Relaxed surfaces of TiNb2S6 (P63/mcm)

Miller indices refer to the conventional cell with roughly a = 5.8 Å, c = 12.0 Å. A slab's termination, or an adsorbate's site, needn't be the most stable one. Unless it was free, the lattice is the bulk crystal's, which may come from another functional.

A (0001) slab with CO2H added as an adsorbate (1 C, 1 H, 12 Nb, 2 O, 36 S and 6 Ti atoms, net moment 5.6 μB), relaxed in RPBE with the first 27 atoms held:
58
Lattice="0 10.0364 0 -8.6918 5.0182 0 0 0 23.8902" pbc="T T F"
S -0.962 1.666 5.108
S -3.859 3.352 5.108
S -6.768 5.018 5.108
S -0.973 5.018 5.108
S -3.859 6.684 5.108
S -6.756 8.37 5.108
S -0.962 8.37 5.108
S -3.871 10.036 5.108
S -6.756 11.703 5.108
Ti 0 0 6.667
Nb -2.897 1.673 6.667
Nb -5.795 3.345 6.667
Nb 0 3.345 6.667
Ti -2.897 5.018 6.667
Nb -5.795 6.691 6.667
Nb 0 6.691 6.667
Nb -2.897 8.364 6.667
Ti -5.795 10.036 6.667
S -0.962 1.666 8.225
S -3.859 3.352 8.225
S -6.768 5.018 8.225
S -0.973 5.018 8.225
S -3.859 6.685 8.225
S -6.757 8.37 8.225
S -0.962 8.37 8.225
S -3.87 10.036 8.225
S -6.757 11.703 8.225
S -1.942 6.628 13.133
S -7.704 10.008 13.146
S -4.832 11.663 13.133
S -1.948 3.294 13.176
S -4.825 4.967 13.165
S -4.83 8.334 13.164
S -1.941 9.976 13.159
S -7.723 13.326 13.153
S -7.72 6.626 13.385
Nb -0.049 3.431 14.719
Ti -2.888 5.022 14.717
Nb -0.054 6.649 14.712
Nb -2.88 8.262 14.724
Ti -0.073 9.859 14.73
Ti -5.786 9.994 14.708
Nb -2.92 11.636 14.701
Nb -5.795 13.32 14.707
Nb -5.636 6.655 14.766
S -7.729 6.668 16.234
S -1.957 3.295 16.28
S -4.806 4.936 16.292
S -1.934 6.629 16.308
S -4.814 8.358 16.311
S -7.706 10.022 16.29
S -1.95 9.986 16.284
S -4.827 11.66 16.277
S -7.715 13.319 16.282
H -0.712 2.614 18.004
C -7.719 6.7 18.171
O -0.099 2.259 18.699
O -6.808 6.204 18.763

A (0001) slab (12 Nb, 36 S and 6 Ti atoms), relaxed in RPBE with the first 27 atoms held:
54
Lattice="0 10.0364 0 -8.6918 5.0182 0 0 0 23.8902" pbc="T T F"
S -0.962 1.666 5.108
S -3.859 3.352 5.108
S -6.768 5.018 5.108
S -0.973 5.018 5.108
S -3.859 6.684 5.108
S -6.756 8.37 5.108
S -0.962 8.37 5.108
S -3.871 10.036 5.108
S -6.756 11.703 5.108
Ti 0 0 6.667
Nb -2.897 1.673 6.667
Nb -5.795 3.345 6.667
Nb 0 3.345 6.667
Ti -2.897 5.018 6.667
Nb -5.795 6.691 6.667
Nb 0 6.691 6.667
Nb -2.897 8.364 6.667
Ti -5.795 10.036 6.667
S -0.962 1.666 8.225
S -3.859 3.352 8.225
S -6.768 5.018 8.225
S -0.973 5.018 8.225
S -3.859 6.685 8.225
S -6.757 8.37 8.225
S -0.962 8.37 8.225
S -3.87 10.036 8.225
S -6.757 11.703 8.225
S -1.989 3.225 13.231
S -4.875 4.891 13.231
S -7.783 6.558 13.231
S -1.989 6.557 13.231
S -4.886 8.243 13.231
S -7.772 9.909 13.231
S -1.978 9.909 13.231
S -4.886 11.576 13.231
S -7.783 13.261 13.231
Nb -0.053 3.218 14.789
Ti -2.951 4.891 14.789
Nb -5.848 6.564 14.789
Nb -0.054 6.564 14.789
Nb -2.951 8.237 14.789
Ti -5.848 9.909 14.789
Ti -0.054 9.909 14.789
Nb -2.951 11.582 14.789
Nb -5.848 13.255 14.789
S -1.989 3.225 16.348
S -4.875 4.891 16.348
S -7.783 6.558 16.348
S -1.989 6.558 16.348
S -4.886 8.243 16.348
S -7.772 9.909 16.348
S -1.978 9.909 16.348
S -4.886 11.576 16.348
S -7.783 13.261 16.348
